Relaxed point defects in Ag2CdSiS4 (I-4)

Each is one defect in a periodic cell, named by the atoms that it adds and removes. Nearby atoms may have rearranged, and its site needn't be the most stable one. Unless it was free, the lattice is the bulk crystal's, which may come from another functional.

One interstitial Si atom (Ag12Cd6S24Si7, charge +1, atomic moments summing to 0.6 μB), loosely relaxed in r2SCAN:
49
Lattice="2.8778 -8.6333 -5.3919 2.8778 8.6333 -5.3919 8.6333 -2.8778 5.3919" pbc="T T T"
Ag 5.789 -1.507 -8.26
Ag 5.678 2.926 -8.111
S 4.232 -4.698 -7.054
S 4.035 1.337 -6.913
S 7.548 -1.07 -6.668
Ag 3.027 -2.949 -5.626
Ag 8.715 -2.994 -5.446
Cd 11.485 -0.007 -5.39
Cd 5.615 0.058 -5.374
Cd 5.756 5.744 -5.375
Cd 5.882 -5.825 -5.337
S 12.474 -3.73 -4.241
S 4.458 -1.691 -3.967
S 6.994 1.637 -3.959
S 7.003 -4.099 -3.93
S 10.055 -1.476 -3.904
S 4.567 3.944 -3.888
S 4.539 -7.361 -3.844
Si 2.439 4.804 -3.457
Ag 8.725 -5.684 -2.778
Si 11.363 -2.702 -2.77
Si 5.705 -2.909 -2.725
Ag 2.857 -0.12 -2.712
Ag 8.42 0.014 -2.722
Si 5.846 -8.559 -2.64
Si 5.807 2.731 -2.594
Ag 8.574 5.643 -2.588
S 10.281 1.526 -1.706
S 7.136 -7.279 -1.551
S 10.316 -4.112 -1.564
S 10.249 -9.956 -1.46
S 4.473 -4.164 -1.509
S 1.242 -1.724 -1.504
S 6.922 -1.667 -1.496
S 4.485 1.484 -1.496
S 7.054 3.929 -1.375
Cd 8.552 -3.011 -0.126
Ag 0.222 0.023 -0.055
Ag 5.794 -5.761 -0.041
Ag 11.309 -0.01 0.044
Ag 5.688 -0.114 0.062
Cd 8.862 2.661 0.076
S 9.95 -6.95 1.332
S 7.356 -4.515 1.493
S 9.809 -1.451 1.452
S 7.365 1.144 1.468
S 4.101 -1.316 1.589
Si 8.653 -5.801 2.586
Si 8.553 -0.188 2.609

S in place of one Ag atom (Ag11Cd6S25Si6, charge +1), loosely relaxed in r2SCAN:
48
Lattice="2.8778 -8.6333 -5.3919 2.8778 8.6333 -5.3919 8.6333 -2.8778 5.3919" pbc="T T T"
Ag 5.868 -0.032 -10.697
S 4.994 2.75 -8.176
Ag 5.716 -2.957 -8.075
S 7.351 -1.236 -7
S 3.925 1.42 -6.953
S 4.118 -4.522 -6.815
Cd 11.423 -0.259 -5.601
Ag 8.568 -2.859 -5.546
Cd 5.905 0.05 -5.412
Cd 5.829 -5.727 -5.335
Ag 2.859 -3.01 -5.24
Ag 2.811 3.042 -5.176
S 4.574 -1.587 -3.996
S 7.058 1.722 -3.961
S 4.612 -7.4 -3.908
S 7.112 -4.074 -3.896
S 12.755 -4.098 -3.891
S 10.14 -1.653 -3.936
S 4.586 4.193 -3.906
Si 5.829 -8.66 -2.763
Si 11.403 -2.908 -2.802
Si 5.835 -2.813 -2.733
Ag 2.954 -0.036 -2.717
Ag 8.629 0.105 -2.717
Si 5.783 2.899 -2.707
Ag 8.65 -5.706 -2.617
Si 11.466 2.902 -2.541
S 4.555 -4.09 -1.672
S 10.355 -10.005 -1.491
S 7.016 -7.406 -1.488
S 1.304 -1.658 -1.463
S 7.049 -1.531 -1.525
S 4.531 1.655 -1.521
S 7.044 4.133 -1.499
S 10.349 -4.088 -1.386
S 10.206 1.648 -1.4
Ag 5.738 -5.653 -0.145
Cd 3.045 -2.919 -0.053
Cd 8.613 -2.795 -0.007
Ag 5.751 0.045 -0.002
Cd 8.541 2.877 0.096
S 7.494 -4.622 1.415
S 4.242 -1.311 1.514
S 9.909 -1.269 1.543
S 9.684 -7.217 1.589
S 7.361 1.22 1.586
Ag 5.861 -2.997 2.642
Si 8.655 -0.023 2.741

S in place of one Cd atom (Ag12Cd5S25Si6, charge +2), loosely relaxed in r2SCAN:
48
Lattice="2.8778 -8.6333 -5.3919 2.8778 8.6333 -5.3919 8.6333 -2.8778 5.3919" pbc="T T T"
Ag 5.759 -2.916 -8.169
S 7.334 -1.281 -7.075
S 4.18 1.273 -7.077
S 4.114 -4.438 -6.874
Ag 8.609 -2.818 -5.657
Ag 2.927 -2.731 -5.388
Ag 8.505 2.671 -5.366
Cd 5.763 5.757 -5.378
Cd 5.703 -5.659 -5.297
S 5.723 -0.071 -4.721
S 10.235 -1.707 -4.065
S 12.779 -4.137 -3.956
S 4.461 4.038 -3.99
S 4.494 -7.391 -3.934
S 7.1 -4.053 -3.9
S 6.882 1.357 -3.694
S 4.577 -1.441 -3.622
Si 5.755 -8.688 -2.776
Ag 2.894 -5.732 -2.757
Si 11.528 -2.842 -2.794
Ag 8.852 -0.138 -2.659
Si 11.497 2.85 -2.722
Si 5.609 2.862 -2.654
Ag 8.622 -5.726 -2.618
Si 5.911 -2.893 -2.587
Ag 2.663 0.123 -2.552
S 7.022 4.047 -1.614
S 10.261 -9.891 -1.544
S 6.967 -7.415 -1.529
S 4.543 -4.127 -1.52
S 10.303 -4.064 -1.517
S 1.215 -1.66 -1.496
S 10.271 1.594 -1.506
S 7.118 -1.622 -1.408
S 4.401 1.652 -1.418
Ag 11.538 -0.164 -0.18
Ag 5.823 0.073 -0.068
Cd 8.656 -8.619 -0.035
Cd 8.622 2.853 0.001
Cd 8.683 -2.934 0.104
S 4.195 -1.211 1.394
S 9.937 -6.959 1.454
S 7.315 -4.603 1.45
S 9.887 -1.156 1.468
S 7.346 1.295 1.541
Ag 5.739 -2.87 2.603
Si 8.625 0.045 2.709
Ag 8.632 -2.855 5.341

S in place of one Cd atom (Ag12Cd5S25Si6, charge +1, atomic moments summing to 0.8 μB), loosely relaxed in r2SCAN:
48
Lattice="2.8778 -8.6333 -5.3919 2.8778 8.6333 -5.3919 8.6333 -2.8778 5.3919" pbc="T T T"
Ag 5.762 -2.907 -8.179
S 7.323 -1.25 -7.084
S 4.175 1.233 -7.065
S 4.097 -4.41 -6.876
Ag 8.61 -2.794 -5.672
Cd 5.762 5.724 -5.382
Cd 5.697 -5.637 -5.333
Ag 2.97 -2.657 -5.317
Ag 8.514 2.633 -5.325
S 5.744 -0.114 -4.655
S 10.254 -1.71 -4.094
S 4.52 -7.381 -3.967
S 12.771 -4.141 -3.988
S 4.458 4.013 -4.005
S 7.076 -4.026 -3.926
S 4.553 -1.435 -3.552
S 6.902 1.337 -3.646
Si 5.752 -8.691 -2.793
Ag 2.884 -5.769 -2.756
Si 11.535 -2.851 -2.809
Ag 8.606 -5.717 -2.652
Si 11.504 2.845 -2.731
Si 5.612 2.852 -2.668
Si 5.893 -2.912 -2.575
Ag 8.893 -0.223 -2.6
Ag 2.591 0.194 -2.466
S 7.006 4.064 -1.633
S 10.267 -9.862 -1.544
S 6.967 -7.411 -1.549
S 4.55 -4.164 -1.5
S 10.306 -4.089 -1.541
S 1.211 -1.68 -1.481
S 10.267 1.6 -1.519
S 7.105 -1.643 -1.39
S 4.413 1.655 -1.405
Ag 11.521 -0.174 -0.195
Cd 8.653 -8.591 -0.047
Ag 5.824 0.062 -0.034
Cd 8.617 2.876 -0.043
Cd 8.707 -2.954 0.08
S 9.945 -6.953 1.441
S 7.326 -4.599 1.442
S 4.183 -1.23 1.377
S 9.868 -1.148 1.455
S 7.358 1.317 1.509
Ag 5.771 -2.845 2.594
Si 8.619 0.071 2.694
Ag 8.631 -2.835 5.35

S in place of one Si atom (Ag12Cd6S25Si5, charge +2), loosely relaxed in r2SCAN:
48
Lattice="2.8778 -8.6333 -5.3919 2.8778 8.6333 -5.3919 8.6333 -2.8778 5.3919" pbc="T T T"
Ag 5.688 -2.782 -8.009
S 4.126 -4.482 -6.906
S 7.426 -1.28 -6.874
S 4.11 1.272 -6.895
Cd 5.697 -0.071 -5.468
Ag 8.73 -2.958 -5.411
Ag 2.888 -2.85 -5.391
Ag 8.594 2.799 -5.361
Ag 2.934 2.959 -5.379
Cd 5.691 -5.677 -5.337
S 4.517 -7.403 -3.92
S 7.041 -4.108 -3.893
S 12.748 -4.097 -3.924
S 4.51 -1.623 -3.874
S 10.265 -1.637 -3.95
S 7.008 1.63 -3.836
S 4.515 4.106 -3.816
Ag 2.771 -0.094 -2.757
Si 5.757 -8.63 -2.699
Ag 2.883 -5.777 -2.724
Ag 8.643 -5.778 -2.673
Si 5.775 -2.877 -2.686
Si 11.489 -2.879 -2.702
S 5.751 2.853 -2.703
Si 11.514 2.861 -2.698
Ag 8.698 -0.092 -2.635
S 4.503 1.633 -1.571
S 7.004 4.128 -1.574
S 10.277 -9.862 -1.494
S 6.982 -7.37 -1.481
S 4.534 -4.165 -1.503
S 10.253 -4.128 -1.5
S 6.983 -1.606 -1.462
S 10.255 1.6 -1.494
S 1.203 -1.652 -1.433
Cd 2.946 -2.849 -0.064
Ag 11.495 -11.474 0.004
Cd 8.66 -8.592 -0.007
Cd 8.636 -2.876 0.008
Ag 5.676 0.051 -0.018
Cd 8.669 2.838 0.042
S 9.908 -6.99 1.505
S 7.373 -4.539 1.489
S 4.142 -1.248 1.497
S 9.915 -1.228 1.482
S 7.365 1.233 1.475
Ag 5.842 -2.823 2.628
Si 8.64 0 2.678

S in place of one Si atom (Ag12Cd6S25Si5, charge +1, atomic moments summing to 0.7 μB), loosely relaxed in r2SCAN:
48
Lattice="2.8778 -8.6333 -5.3919 2.8778 8.6333 -5.3919 8.6333 -2.8778 5.3919" pbc="T T T"
Ag 5.756 2.807 -8.071
Ag 5.832 -2.847 -7.997
S 4.154 -4.459 -6.931
S 7.473 -1.271 -6.845
S 4.096 1.271 -6.835
Cd 5.692 -0.114 -5.481
Cd 5.739 -5.749 -5.422
Ag 8.739 -2.982 -5.307
Ag 8.593 2.813 -5.333
S 4.536 -7.389 -3.902
S 7.008 -4.142 -3.907
S 4.484 -1.678 -3.9
S 10.28 -1.604 -3.871
S 6.901 1.599 -3.888
S 4.533 4.022 -3.91
S 12.829 -4.098 -3.825
Ag 2.662 -0.214 -2.759
Si 5.78 -8.623 -2.688
Ag 8.666 -5.795 -2.727
Si 5.748 -2.909 -2.699
Si 11.521 -2.872 -2.678
S 5.683 2.788 -2.693
Si 11.504 2.827 -2.698
Ag 8.614 -0.071 -2.615
S 4.318 1.467 -1.67
S 10.317 -9.787 -1.479
S 7 -7.346 -1.478
S 4.513 -4.177 -1.495
S 10.249 -4.129 -1.512
S 6.93 -1.619 -1.467
S 10.189 1.622 -1.52
S 7.256 4.445 -1.48
S 1.157 -1.7 -1.377
Ag 11.474 -11.436 0.025
Cd 8.636 -8.597 0.008
Ag 11.476 -5.764 -0.024
Cd 8.624 -2.864 -0.043
Cd 2.978 -2.837 -0.022
Ag 5.654 0.149 -0.034
Ag 11.449 0.086 -0.021
Cd 8.658 3.019 0
S 7.424 -4.555 1.45
S 7.418 1.27 1.409
S 9.922 -7.024 1.531
S 4.176 -1.215 1.501
S 9.887 -1.246 1.467
Si 8.661 0.044 2.643
Ag 5.988 -2.77 2.651

Ag in place of one S atom (Ag13Cd6S23Si6, charge +1), relaxed in r2SCAN:
48
Lattice="2.8778 -8.6333 -5.3919 2.8778 8.6333 -5.3919 8.6333 -2.8778 5.3919" pbc="T T T"
Ag 5.736 0.02 -10.748
Ag 5.727 -2.913 -8.073
Si 8.568 -0.023 -8.117
Ag 5.681 2.872 -8.099
S 4.068 -4.508 -6.863
S 7.308 -1.222 -6.882
S 4.101 1.234 -6.86
Cd 5.743 -5.744 -5.414
Ag 2.89 -2.813 -5.377
Ag 8.573 -2.847 -5.447
Cd 5.865 0.181 -5.292
S 10.304 -1.716 -3.974
S 4.422 4.132 -3.971
S 4.482 -7.35 -3.891
S 12.765 -4.162 -3.892
S 6.989 -4.093 -3.912
S 4.526 -1.534 -3.946
Ag 7.558 1.835 -3.873
Si 5.729 -2.816 -2.755
Si 5.657 2.883 -2.764
Si 11.523 -2.921 -2.682
Ag 2.782 -0.004 -2.75
Si 11.439 2.884 -2.747
Ag 8.512 5.808 -2.689
Ag 8.528 -5.744 -2.607
Ag 8.854 -0.305 -2.497
S 4.46 -4.073 -1.563
S 4.452 1.61 -1.559
S 10.111 1.666 -1.573
S 10.256 -9.935 -1.543
S 7.015 -7.519 -1.475
S 10.22 -4.124 -1.488
S 1.148 -1.623 -1.525
S 6.941 -1.572 -1.487
S 6.911 4.123 -1.543
Ag 6.17 -5.496 -0.467
Cd 2.803 -2.858 -0.053
Ag 11.419 0.043 -0.106
Cd 8.729 -8.693 0.018
Cd 8.598 -2.839 -0.004
Ag 5.703 0.077 0.013
Cd 8.527 2.917 0.029
S 4.055 -1.236 1.438
S 9.851 -6.962 1.47
S 7.286 -4.473 1.479
S 9.853 -1.202 1.457
S 7.319 1.272 1.524
Si 8.596 0.01 2.684

Ag in place of one S atom (Ag13Cd6S23Si6, charge +3), loosely relaxed in r2SCAN:
48
Lattice="2.8778 -8.6333 -5.3919 2.8778 8.6333 -5.3919 8.6333 -2.8778 5.3919" pbc="T T T"
Si 8.623 -0.091 -8.088
Ag 5.605 -2.896 -8.003
Ag 5.669 2.817 -7.983
S 7.505 -1.53 -6.952
S 4.147 -4.533 -6.81
S 4.063 1.219 -6.809
Cd 5.562 -0.526 -5.842
Ag 2.863 -8.554 -5.363
Ag 2.937 -2.806 -5.359
Ag 8.738 -3.043 -5.301
Cd 5.648 -5.813 -5.244
Ag 6.433 2.873 -5.106
S 10.33 -1.696 -3.968
S 4.488 4.043 -4.012
S 7.019 -4.17 -3.859
S 12.805 -4.117 -3.897
S 4.446 -7.445 -3.774
S 4.532 -1.531 -3.829
Si 11.497 -2.936 -2.705
Si 5.823 -2.826 -2.727
Ag 2.792 -0.001 -2.702
Ag 8.534 -5.87 -2.505
Ag 8.946 -0.319 -2.398
Si 5.428 3.208 -2.342
S 10.123 1.698 -1.587
S 7.106 4.12 -1.617
S 10.278 -9.883 -1.496
S 10.247 -4.168 -1.499
S 4.426 -4.017 -1.548
S 1.11 -1.566 -1.529
S 7.011 -1.582 -1.471
S 6.944 -7.568 -1.365
S 4.504 1.619 -1.442
Ag 6.168 -5.462 -0.507
Cd 2.814 -2.612 -0.082
Ag 11.233 0.03 -0.145
Cd 8.678 -2.857 0.005
Cd 8.763 -8.634 0.058
Ag 5.853 0.043 0.058
Cd 8.631 2.863 0.103
S 7.338 -4.5 1.431
S 9.932 -6.968 1.52
S 4.17 -1.22 1.452
S 9.892 -1.226 1.518
S 7.371 1.292 1.582
Si 8.592 -5.756 2.632
Ag 5.859 -2.766 2.565
Si 8.64 0.009 2.723

Ag in place of one S atom (Ag13Cd6S23Si6, charge -1), relaxed in r2SCAN:
48
Lattice="2.8778 -8.6333 -5.3919 2.8778 8.6333 -5.3919 8.6333 -2.8778 5.3919" pbc="T T T"
Ag 5.56 -3 -8.122
Ag 5.578 2.688 -7.941
S 7.338 -1.363 -7.142
S 4.02 -4.548 -6.8
S 4.252 0.994 -6.604
Ag 2.91 -8.621 -5.372
Cd 5.801 -5.759 -5.432
Cd 5.647 5.747 -5.427
Ag 8.469 -2.563 -5.174
Cd 6.381 -0.12 -5.04
S 4.527 -7.347 -3.908
S 12.781 -4.137 -3.889
S 4.49 -1.646 -3.875
S 4.398 4.216 -3.908
S 6.939 -4.103 -3.845
S 10.451 -1.612 -3.751
Ag 7.599 1.899 -3.777
Ag 8.277 -0.586 -3.073
Si 5.739 -8.736 -2.825
Ag 8.576 -5.751 -2.674
Ag 2.961 0.106 -2.74
Si 11.44 2.845 -2.695
Si 5.888 3.156 -2.71
Ag 8.469 5.746 -2.653
Si 5.617 -2.933 -2.635
Si 11.625 -2.923 -2.563
S 10.258 -9.955 -1.576
S 7.094 -7.593 -1.598
S 1.197 -1.602 -1.576
S 10.125 1.607 -1.577
S 4.563 1.786 -1.582
S 4.393 -4.25 -1.477
S 10.231 -4.153 -1.479
S 6.837 -1.741 -1.331
S 6.846 4.432 -1.204
Ag 6.228 -5.625 -0.472
Ag 11.579 0.041 -0.181
Ag 5.738 0.208 -0.068
Cd 8.58 2.98 -0.074
Cd 8.721 -8.71 0.012
Ag 11.458 -5.721 0.072
Cd 8.646 -2.873 0.053
S 4.154 -1.24 1.306
S 9.909 -1.184 1.449
S 9.862 -7.036 1.543
S 7.302 -4.526 1.489
S 7.407 1.289 1.48
Si 8.614 -0.007 2.669

Cd in place of one S atom (Ag12Cd7S23Si6, charge +2), relaxed in r2SCAN:
48
Lattice="2.8778 -8.6333 -5.3919 2.8778 8.6333 -5.3919 8.6333 -2.8778 5.3919" pbc="T T T"
Ag 5.69 -2.919 -8.099
Si 8.584 -0.02 -8.145
S 4.078 -4.488 -6.86
S 7.429 -1.36 -6.934
S 4.084 1.274 -6.916
Cd 5.528 -0.362 -5.731
Cd 5.672 -5.754 -5.364
Ag 2.9 -2.79 -5.382
Ag 8.622 -2.914 -5.336
S 10.304 -1.663 -3.992
S 4.432 4.128 -3.986
S 4.432 -7.37 -3.858
S 6.96 -4.102 -3.905
S 12.766 -4.128 -3.908
Cd 7.5 1.671 -3.932
S 4.456 -1.526 -3.831
Ag 2.83 -5.687 -2.705
Si 11.495 -2.899 -2.723
Si 5.741 -2.823 -2.723
Ag 2.745 0.094 -2.666
Ag 8.532 -5.734 -2.593
Si 5.598 3.018 -2.63
Ag 8.926 -0.289 -2.428
S 10.267 -9.912 -1.544
S 7.003 -7.512 -1.482
S 4.495 -4.075 -1.506
S 10.227 -4.109 -1.504
S 1.172 -1.613 -1.514
S 6.976 -1.558 -1.499
S 4.473 1.654 -1.497
S 10.137 1.699 -1.544
S 6.968 4.186 -1.533
Ag 6.187 -5.523 -0.409
Ag 11.397 0.029 -0.111
Ag 11.492 -11.484 -0.002
Cd 8.75 -8.654 -0.007
Cd 2.823 -2.834 -0.045
Cd 8.616 -2.835 0.002
Ag 5.761 0.065 0.005
Cd 8.541 2.915 0.055
S 4.083 -1.205 1.406
S 9.862 -6.947 1.469
S 7.305 -4.455 1.495
S 9.854 -1.181 1.459
S 7.315 1.296 1.535
Ag 5.678 -2.773 2.646
Si 8.587 -5.73 2.652
Si 8.597 0.033 2.683

Cd in place of one S atom (Ag12Cd7S23Si6, charge +1, atomic moments summing to 0.5 μB), relaxed in r2SCAN:
48
Lattice="2.8778 -8.6333 -5.3919 2.8778 8.6333 -5.3919 8.6333 -2.8778 5.3919" pbc="T T T"
Ag 5.619 -2.983 -8.17
Ag 5.686 2.873 -8.024
S 7.398 -1.404 -7.071
S 4.035 -4.492 -6.844
S 4.111 1.209 -6.826
Cd 5.852 -0.164 -5.547
Ag 2.883 -8.603 -5.398
Cd 5.676 -5.719 -5.357
Ag 8.532 -2.744 -5.28
Cd 7.364 1.604 -3.991
S 4.44 4.153 -3.966
S 4.459 -7.369 -3.872
S 6.968 -4.095 -3.876
S 12.771 -4.118 -3.908
S 10.337 -1.654 -3.937
S 4.494 -1.557 -3.901
Si 5.731 -8.69 -2.794
Si 11.525 -2.905 -2.681
Si 5.718 -2.829 -2.714
Ag 2.849 0.07 -2.706
Si 11.448 2.886 -2.743
Ag 8.524 5.812 -2.713
Ag 8.576 -5.747 -2.647
Si 5.682 3.055 -2.616
Ag 8.855 -0.28 -2.463
S 10.254 -9.93 -1.56
S 7.041 -7.534 -1.552
S 1.172 -1.603 -1.554
S 4.472 -4.092 -1.506
S 10.214 -4.112 -1.499
S 6.944 -1.568 -1.474
S 4.445 1.729 -1.494
S 10.127 1.684 -1.542
S 6.92 4.297 -1.402
Ag 6.147 -5.59 -0.425
Ag 11.427 0.041 -0.096
Cd 8.729 -8.668 -0.017
Ag 11.474 -5.678 0.036
Cd 2.792 -2.839 -0.049
Cd 8.599 -2.837 0.012
Ag 5.726 0.141 -0.042
Cd 8.538 2.957 0.024
S 4.12 -1.221 1.353
S 9.854 -6.987 1.494
S 7.285 -4.494 1.47
S 9.868 -1.201 1.468
S 7.35 1.279 1.497
Si 8.599 0.015 2.679

Cd in place of one Ag atom (Ag11Cd7S24Si6, charge +1), relaxed in r2SCAN:
48
Lattice="2.8778 -8.6333 -5.3919 2.8778 8.6333 -5.3919 8.6333 -2.8778 5.3919" pbc="T T T"
Ag 5.782 -2.932 -8.076
Si 8.634 -0.027 -8.089
S 4.111 -4.505 -6.874
S 7.365 -1.254 -6.907
S 4.138 1.257 -6.908
Cd 5.802 -5.713 -5.428
Ag 8.61 -2.868 -5.397
Cd 5.758 0.012 -5.386
Cd 11.462 0.056 -5.378
Cd 5.803 5.717 -5.366
S 4.512 -7.374 -3.924
S 12.763 -4.153 -3.915
S 7.02 -4.127 -3.89
S 4.515 -1.641 -3.915
S 10.268 -1.637 -3.927
S 7.022 1.626 -3.895
S 4.509 4.1 -3.916
Ag 8.642 -5.761 -2.703
Ag 2.859 -5.723 -2.689
Si 5.758 -2.883 -2.704
Si 11.512 -2.857 -2.707
Ag 2.912 -0.02 -2.711
Ag 8.623 -0.029 -2.698
Si 5.758 2.86 -2.704
Si 11.476 2.873 -2.706
Ag 8.594 5.729 -2.698
S 10.244 -9.882 -1.479
S 6.972 -7.366 -1.515
S 4.508 -4.141 -1.512
S 10.284 -4.131 -1.527
S 1.255 -1.639 -1.477
S 6.995 -1.635 -1.489
S 4.51 1.613 -1.502
S 10.263 1.61 -1.5
S 6.979 4.123 -1.482
Ag 5.751 -5.736 0.015
Ag 11.509 -5.733 -0.002
Cd 8.646 -2.884 -0.031
Ag 5.767 0.008 -0.012
Ag 11.509 -0.019 -0.002
Cd 8.593 2.828 -0.034
Cd 11.508 5.751 0
S 9.878 -6.969 1.489
S 7.381 -4.487 1.498
S 9.895 -1.275 1.505
S 4.139 -1.24 1.487
S 7.386 1.216 1.509
Si 8.663 -0.011 2.687

Cd in place of one Si atom (Ag12Cd7S24Si5, charge -2), relaxed in r2SCAN:
48
Lattice="2.8778 -8.6333 -5.3919 2.8778 8.6333 -5.3919 8.6333 -2.8778 5.3919" pbc="T T T"
Ag 5.752 -2.922 -8.119
Si 8.645 -0.069 -8.089
Ag 5.692 2.894 -7.972
S 7.431 -1.332 -6.896
S 4.132 -4.505 -6.834
S 4.108 1.229 -6.789
Ag 2.899 -8.626 -5.372
Cd 5.846 -0.035 -5.417
Cd 5.713 -5.857 -5.342
Ag 8.618 -2.846 -5.255
S 7.245 1.464 -4.114
S 4.299 4.277 -4.129
S 6.953 -4.137 -3.894
S 4.508 -1.636 -3.935
S 10.342 -1.609 -3.853
S 4.443 -7.413 -3.775
S 12.841 -4.097 -3.803
Ag 8.671 -5.732 -2.789
Ag 8.593 -0.118 -2.795
Si 5.725 -2.873 -2.703
Si 11.556 -2.869 -2.658
Ag 2.872 -0.034 -2.656
Cd 5.782 2.885 -2.679
S 7.077 -7.417 -1.591
S 1.158 -1.576 -1.591
S 10.173 1.654 -1.605
S 10.317 -9.851 -1.483
S 4.465 -4.079 -1.493
S 10.258 -4.121 -1.506
S 6.975 -1.644 -1.481
S 4.328 1.402 -1.287
S 7.204 4.374 -1.269
Ag 5.787 -5.756 -0.157
Ag 11.401 0.048 -0.101
Cd 8.628 -8.633 -0.024
Ag 11.484 -5.748 0.008
Cd 2.77 -2.81 -0.043
Cd 8.644 -2.844 -0.01
Cd 8.713 2.966 0.019
Ag 5.793 -0.029 0.105
S 7.367 -4.507 1.385
S 9.867 -7.006 1.489
S 4.121 -1.313 1.502
S 9.895 -1.234 1.485
S 7.462 1.262 1.474
Si 8.568 -5.746 2.636
Si 8.679 0.023 2.698
Ag 5.866 -2.866 2.785

Cd in place of one Si atom (Ag12Cd7S24Si5, charge -1, atomic moments summing to 0.8 μB), loosely relaxed in r2SCAN:
48
Lattice="2.8778 -8.6333 -5.3919 2.8778 8.6333 -5.3919 8.6333 -2.8778 5.3919" pbc="T T T"
Ag 5.761 -2.913 -8.099
Si 8.64 -0.044 -8.082
Ag 5.695 2.898 -7.962
S 7.442 -1.328 -6.893
S 4.138 -4.505 -6.842
S 4.106 1.236 -6.784
Ag 2.894 -8.62 -5.379
Cd 5.834 -0.041 -5.409
Cd 5.649 5.805 -5.437
Cd 5.707 -5.857 -5.343
Ag 8.628 -2.837 -5.25
S 7.254 1.457 -4.094
S 4.295 4.268 -4.115
S 6.952 -4.132 -3.906
S 4.495 -1.623 -3.916
S 4.438 -7.409 -3.779
S 12.845 -4.097 -3.807
S 10.344 -1.612 -3.85
Ag 8.683 -5.724 -2.808
Ag 8.615 -0.104 -2.791
Si 5.726 -2.87 -2.708
Si 11.561 -2.875 -2.652
Ag 2.831 -0.015 -2.651
Cd 5.778 2.88 -2.662
S 7.091 -7.409 -1.597
S 1.154 -1.591 -1.579
S 10.163 1.654 -1.604
S 10.311 -9.856 -1.493
S 4.48 -4.081 -1.483
S 10.261 -4.129 -1.507
S 6.991 -1.633 -1.495
S 4.334 1.365 -1.277
S 7.208 4.399 -1.286
Ag 5.791 -5.775 -0.166
Ag 11.386 0.069 -0.102
Cd 8.637 -8.634 -0.022
Ag 11.493 -5.747 0.004
Cd 8.648 -2.854 -0.012
Cd 8.703 2.976 0.026
Ag 5.781 -0.07 0.107
S 7.349 -4.507 1.397
S 9.87 -7.003 1.488
S 4.111 -1.308 1.498
S 9.902 -1.241 1.485
S 7.462 1.246 1.457
Si 8.571 -5.751 2.628
Ag 5.851 -2.856 2.739
Si 8.68 0.02 2.699

Si in place of one S atom (Ag12Cd6S23Si7, charge -2), relaxed in r2SCAN:
48
Lattice="2.8778 -8.6333 -5.3919 2.8778 8.6333 -5.3919 8.6333 -2.8778 5.3919" pbc="T T T"
Ag 5.711 -2.902 -8.121
Ag 5.696 2.694 -8.1
S 7.294 -1.206 -6.98
S 4.04 -4.479 -6.879
S 4.103 1.128 -6.859
Cd 5.702 -5.687 -5.386
Ag 3.007 2.855 -5.376
Ag 8.448 3.066 -5.355
Ag 8.464 -2.647 -5.317
Cd 5.774 5.683 -5.324
Cd 6.001 0.296 -5.227
S 4.521 -7.434 -3.972
S 12.751 -4.164 -3.962
S 4.586 -1.623 -3.998
S 6.995 -4.121 -3.871
S 10.3 -1.623 -3.911
S 4.504 4.135 -3.813
Si 7.407 1.664 -3.741
Ag 8.626 -5.859 -2.781
Ag 8.407 -0.295 -2.8
Si 5.756 -8.669 -2.727
Si 5.688 -2.899 -2.711
Si 11.522 -2.914 -2.746
Ag 3.064 -0.03 -2.691
Si 5.854 2.848 -2.664
Ag 8.617 5.518 -2.639
S 4.388 -4.164 -1.615
S 10.219 -4.164 -1.593
S 10.206 -9.869 -1.542
S 6.947 -7.351 -1.533
S 1.369 -1.594 -1.494
S 10.421 1.65 -1.449
S 4.444 1.709 -1.434
S 6.883 -1.778 -1.342
S 6.855 4.252 -1.294
Cd 8.624 2.873 -0.177
Cd 8.578 -8.557 -0.025
Ag 11.473 -5.654 0.025
Cd 8.742 -2.87 0.011
Ag 5.661 0.047 -0.037
S 7.426 1.224 1.402
S 9.937 -7.022 1.496
S 7.52 -4.498 1.49
S 4.178 -1.294 1.528
S 9.939 -1.23 1.526
Si 8.733 -5.741 2.728
Si 8.619 -0.006 2.668
Ag 8.597 -2.894 5.311

Si in place of one S atom (Ag12Cd6S23Si7, charge -1, atomic moments summing to 0.5 μB), relaxed in r2SCAN:
48
Lattice="2.8778 -8.6333 -5.3919 2.8778 8.6333 -5.3919 8.6333 -2.8778 5.3919" pbc="T T T"
Ag 5.709 -2.916 -8.111
Si 8.621 -0.042 -8.119
Ag 5.765 2.839 -8.004
S 7.298 -1.224 -6.972
S 4.079 -4.509 -6.876
S 4.075 1.202 -6.906
Cd 5.731 -5.728 -5.375
Ag 8.444 -2.731 -5.367
Ag 2.928 2.874 -5.386
Cd 5.763 5.7 -5.375
Cd 5.767 0.127 -5.285
Ag 8.757 2.782 -5.331
S 10.268 -1.671 -3.961
S 4.506 -7.388 -3.908
S 6.994 -4.132 -3.864
S 12.752 -4.149 -3.925
S 4.478 -1.703 -3.911
Si 7.185 1.597 -3.906
S 4.487 4.143 -3.865
Ag 8.666 -5.803 -2.76
Ag 8.699 0.016 -2.833
Si 5.731 -2.892 -2.679
Si 11.497 -2.903 -2.736
Ag 2.965 -0.009 -2.667
Si 5.789 2.887 -2.675
Ag 8.591 5.664 -2.636
S 7.045 -7.421 -1.571
S 10.253 -9.897 -1.525
S 10.221 -4.139 -1.54
S 1.299 -1.616 -1.477
S 6.999 -1.601 -1.521
S 4.474 1.674 -1.452
S 10.328 1.654 -1.454
S 4.57 -4.185 -1.426
S 6.888 4.234 -1.363
Cd 8.603 2.916 -0.09
Ag 11.507 -11.504 -0.004
Cd 8.637 -8.625 -0.005
Ag 11.454 -5.739 -0.019
Cd 8.644 -2.825 -0.03
Ag 5.719 0.02 -0.02
S 7.425 1.219 1.43
S 9.902 -7.025 1.525
S 7.462 -4.471 1.512
S 4.143 -1.277 1.478
S 9.92 -1.257 1.506
Si 8.679 -5.743 2.72
Si 8.637 -0.018 2.674
